Relaxed structures from a DFT study of gaseous GaMe(NHMe); name: methyl(methylamido)gallium

They can include metastable forms and fragments. An ion may have rearranged or come apart. Learned potentials proposed many of the starting structures.

The neutral form of GaMe(NHMe) (2 C, 1 Ga, 7 H and 1 N atoms, doublet), relaxed in ωB97X-D3(BJ):
11
pbc="F F F"
Ga -1.204 -0.801 0.655
C -1.709 1.078 0.212
H -2.739 1.299 0.486
H -1.042 1.76 0.747
H -1.583 1.237 -0.862
C 1.528 -0.445 -0.357
N 0.515 -1.294 0.249
H 1.876 -0.837 -1.32
H 2.404 -0.316 0.291
H 1.113 0.548 -0.542
H 0.841 -2.227 0.442

The cation of GaMe(NHMe) (2 C, 1 Ga, 7 H and 1 N atoms, charge +1, singlet), relaxed in ωB97X-D3(BJ):
11
pbc="F F F"
Ga -0.697 -0.006 0.237
C -2.237 1.099 0.398
H -2.714 1.202 -0.578
H -2.93 0.632 1.102
H -1.937 2.078 0.776
C 2.022 -0.593 -0.495
N 0.728 -1.005 0.083
H 2.265 -1.216 -1.356
H 2.813 -0.675 0.252
H 1.977 0.445 -0.829
H 0.709 -1.96 0.411

The anion of GaMe(NHMe) (2 C, 1 Ga, 7 H and 1 N atoms, charge -1, singlet), relaxed in ωB97X-D3(BJ):
11
pbc="F F F"
Ga -0.813 0.509 1.129
C -1.963 -1.096 0.421
H -2.942 -1.166 0.91
H -2.125 -1.01 -0.663
H -1.426 -2.04 0.604
C 1.787 1.061 -0.316
N 0.579 0.288 -0.19
H 1.882 1.594 -1.281
H 2.715 0.471 -0.192
H 1.798 1.829 0.468
H 0.509 -0.44 -0.89
